Relaxed structures: P-3m1 PtSe2(0001) on R-3m KLaTe2(11-20)

11 cells of PtSe2(0001) on 2 of KLaTe2(11-20), with [14-50] along [2-201]; the film is strained by +0.5% and −1.4% in the plane and +0.8% along its normal. The learned potential PET-MAD placed the film on the substrate, for up to three pairs of terminations. DFT then relaxed up to 6 Å on each side of the interface, with the rest of the substrate held and the rest of the film rigid, and the same atoms of each slab alone.

The interface (16 K, 16 La, 33 Pt, 66 Se and 32 Te atoms), relaxed in r2SCAN+rVV10:
163
Lattice="-5.4176 8.0869 0 -10.8351 -8.0869 0 0 0 46.08" pbc="T T F"
Te -12.014 -5.763 6.827
Te -6.943 -2.317 6.835
K -12.191 0.003 6.833
K -4.065 0.003 6.833
Te -9.305 2.324 6.827
Te -4.234 5.77 6.835
La -9.48 -4.039 7.196
La -6.771 4.048 7.196
La -13.54 -4.044 9.051
La -10.831 4.043 9.051
Te -8.088 -5.882 9.23
Te -10.877 -2.199 9.232
K -8.13 0.001 9.182
K -0.003 0.001 9.182
Te -5.379 2.205 9.23
Te -8.168 5.888 9.232
Te -12.189 -5.823 11.56
La -9.481 -4.043 11.56
Te -6.772 -2.264 11.56
K -12.19 0 11.56
K -4.063 0 11.56
Te -9.481 2.264 11.56
La -6.772 4.043 11.56
Te -4.063 5.823 11.56
Te -8.126 -5.823 13.906
La -5.418 -4.043 13.906
Te -10.835 -2.264 13.906
K -8.126 0 13.906
K 0 0 13.906
Te -5.418 2.264 13.906
La -2.709 4.043 13.906
Te -8.126 5.823 13.906
Te -12.189 -5.823 16.252
La -9.481 -4.043 16.252
Te -6.772 -2.264 16.252
K -12.19 0 16.252
K -4.063 0 16.252
Te -9.481 2.264 16.252
La -6.772 4.043 16.252
Te -4.063 5.823 16.252
Te -8.126 -5.823 18.598
La -5.418 -4.043 18.598
Te -10.835 -2.264 18.598
K -8.126 0 18.598
K 0 0 18.598
Te -5.418 2.264 18.598
La -2.709 4.043 18.598
Te -8.126 5.823 18.598
K -12.161 -0.022 20.896
K -4.082 0.017 20.895
Te -9.45 2.189 20.927
Te -12.255 -5.745 21.015
La -9.475 -4.048 20.974
Te -6.702 -2.37 21.018
La -6.779 4.07 20.987
Te -4.065 5.898 20.977
Te -8.192 -5.947 23.107
K -7.807 0.07 23.093
Te -5.203 2.419 23.133
Te -8.441 5.719 23.124
Te -10.71 -2.189 23.195
K -0.314 -0.017 23.206
La -13.465 -3.831 23.262
La -10.904 3.76 23.255
Se -8.344 3.121 25.887
Se -9.333 -4.203 25.978
Se -5.89 -2.699 25.956
Se -12.375 -2.01 26.036
Se -2.393 -1.206 25.984
Se -8.846 -0.526 26.01
Se -5.386 0.917 25.974
Se -11.773 1.67 25.959
Se -1.899 2.432 25.982
Se -4.804 4.689 25.967
Se -15.213 0.199 26.11
Pt -7.017 4.859 27.223
Pt -8.479 -6.149 27.331
Pt -11.451 -3.957 27.334
Pt -8.013 -2.497 27.302
Pt -4.544 -1.024 27.306
Pt -10.963 -0.289 27.312
Pt -7.522 1.18 27.297
Pt -4.061 2.653 27.27
Pt -10.455 3.383 27.266
Pt -14.422 -1.76 27.444
Pt -1.1 0.455 27.389
Se -7.163 -4.449 28.593
Se -10.132 -2.277 28.615
Se -6.678 -0.781 28.611
Se -3.278 0.682 28.596
Se -9.665 1.429 28.577
Se -6.191 2.904 28.55
Se -9.099 5.049 28.577
Se -5.806 6.538 28.649
Se -10.57 -5.874 28.668
Se -13.603 -3.767 28.654
Se -13.052 -0.039 28.678
Se -9.308 -4.257 31.344
Se -5.861 -2.786 31.344
Se -12.263 -2.051 31.344
Se -2.413 -1.316 31.344
Se -8.816 -0.581 31.344
Se -15.218 0.154 31.344
Se -5.368 0.89 31.344
Se -11.771 1.625 31.344
Se -1.921 2.36 31.344
Se -8.323 3.095 31.344
Se -4.875 4.566 31.344
Pt -8.488 -6.226 32.658
Pt -11.443 -4.021 32.658
Pt -7.995 -2.55 32.658
Pt -14.398 -1.815 32.658
Pt -4.548 -1.08 32.658
Pt -10.95 -0.345 32.658
Pt -1.1 0.39 32.658
Pt -7.503 1.126 32.658
Pt -4.055 2.596 32.658
Pt -10.458 3.331 32.658
Pt -7.01 4.801 32.658
Se -10.621 -5.992 33.971
Se -7.174 -4.521 33.971
Se -13.576 -3.786 33.971
Se -10.129 -2.316 33.971
Se -6.681 -0.846 33.971
Se -13.084 -0.11 33.971
Se -3.234 0.625 33.971
Se -9.636 1.36 33.971
Se -6.189 2.83 33.971
Se -9.144 5.036 33.971
Se -5.696 6.506 33.971
Se -9.303 -4.322 36.683
Se -5.856 -2.851 36.683
Se -12.258 -2.116 36.683
Se -2.408 -1.381 36.683
Se -8.811 -0.646 36.683
Se -15.213 0.089 36.683
Se -5.363 0.824 36.683
Se -11.766 1.56 36.683
Se -1.916 2.295 36.683
Se -8.318 3.03 36.683
Se -4.871 4.5 36.683
Pt -8.481 -6.294 37.979
Pt -11.436 -4.089 37.979
Pt -7.989 -2.619 37.979
Pt -14.391 -1.883 37.979
Pt -4.541 -1.148 37.979
Pt -10.944 -0.413 37.979
Pt -1.094 0.322 37.979
Pt -7.496 1.057 37.979
Pt -4.049 2.528 37.979
Pt -10.451 3.263 37.979
Pt -7.004 4.733 37.979
Se -10.616 -6.062 39.297
Se -7.168 -4.591 39.297
Se -13.571 -3.856 39.297
Se -10.123 -2.386 39.297
Se -6.676 -0.916 39.297
Se -13.078 -0.18 39.297
Se -3.228 0.555 39.297
Se -9.631 1.29 39.297
Se -6.183 2.76 39.297
Se -9.138 4.966 39.297
Se -5.691 6.436 39.297

The strained slab of P-3m1 PtSe2(0001) alone (33 Pt and 66 Se atoms), relaxed in r2SCAN+rVV10:
99
Lattice="-5.4176 8.0869 0 -10.8351 -8.0869 0 0 0 26.88" pbc="T T F"
Se -9.319 -4.182 6.801
Se -5.871 -2.711 6.802
Se -12.274 -1.977 6.801
Se -2.424 -1.242 6.802
Se -8.825 -0.506 6.801
Se -15.229 0.229 6.801
Se -5.379 0.963 6.802
Se -11.781 1.699 6.8
Se -1.932 2.435 6.802
Se -8.333 3.169 6.801
Se -4.886 4.64 6.802
Pt -8.498 -6.155 8.117
Pt -11.453 -3.949 8.118
Pt -8.005 -2.479 8.118
Pt -14.407 -1.744 8.118
Pt -4.557 -1.008 8.119
Pt -10.96 -0.273 8.117
Pt -1.11 0.462 8.118
Pt -7.513 1.198 8.119
Pt -4.066 2.667 8.118
Pt -10.467 3.403 8.118
Pt -7.02 4.873 8.118
Se -10.631 -5.923 9.415
Se -7.184 -4.454 9.413
Se -13.587 -3.718 9.414
Se -10.14 -2.248 9.414
Se -6.692 -0.777 9.414
Se -13.095 -0.042 9.414
Se -3.244 0.693 9.415
Se -9.647 1.429 9.415
Se -6.2 2.898 9.414
Se -9.155 5.105 9.413
Se -5.708 6.574 9.414
Se -9.321 -4.239 12.127
Se -5.873 -2.769 12.127
Se -12.276 -2.034 12.127
Se -2.426 -1.299 12.127
Se -8.828 -0.564 12.127
Se -15.231 0.172 12.127
Se -5.381 0.907 12.127
Se -11.783 1.642 12.127
Se -1.933 2.377 12.127
Se -8.336 3.112 12.127
Se -4.888 4.583 12.127
Pt -8.5 -6.209 13.44
Pt -11.455 -4.004 13.44
Pt -8.008 -2.533 13.44
Pt -14.41 -1.798 13.44
Pt -4.56 -1.063 13.44
Pt -10.963 -0.328 13.44
Pt -1.113 0.407 13.44
Pt -7.515 1.143 13.44
Pt -4.068 2.613 13.44
Pt -10.47 3.348 13.44
Pt -7.023 4.819 13.44
Se -10.634 -5.975 14.753
Se -7.186 -4.504 14.753
Se -13.589 -3.769 14.753
Se -10.142 -2.299 14.753
Se -6.694 -0.828 14.753
Se -13.097 -0.093 14.753
Se -3.247 0.642 14.753
Se -9.649 1.377 14.753
Se -6.201 2.847 14.753
Se -9.157 5.053 14.753
Se -5.709 6.523 14.753
Se -9.316 -4.305 17.466
Se -5.868 -2.834 17.466
Se -12.271 -2.099 17.466
Se -2.421 -1.364 17.466
Se -8.823 -0.629 17.466
Se -15.226 0.106 17.466
Se -5.376 0.841 17.466
Se -11.778 1.577 17.466
Se -1.928 2.312 17.466
Se -8.331 3.047 17.466
Se -4.883 4.517 17.466
Pt -8.494 -6.277 18.762
Pt -11.449 -4.072 18.762
Pt -8.001 -2.601 18.762
Pt -14.404 -1.866 18.762
Pt -4.554 -1.131 18.762
Pt -10.956 -0.396 18.762
Pt -1.106 0.339 18.762
Pt -7.509 1.074 18.762
Pt -4.061 2.545 18.762
Pt -10.464 3.28 18.762
Pt -7.016 4.75 18.762
Se -10.628 -6.045 20.079
Se -7.181 -4.574 20.079
Se -13.583 -3.839 20.079
Se -10.136 -2.369 20.079
Se -6.688 -0.899 20.079
Se -13.091 -0.163 20.079
Se -3.241 0.572 20.079
Se -9.643 1.307 20.079
Se -6.196 2.777 20.079
Se -9.151 4.983 20.079
Se -5.703 6.453 20.079
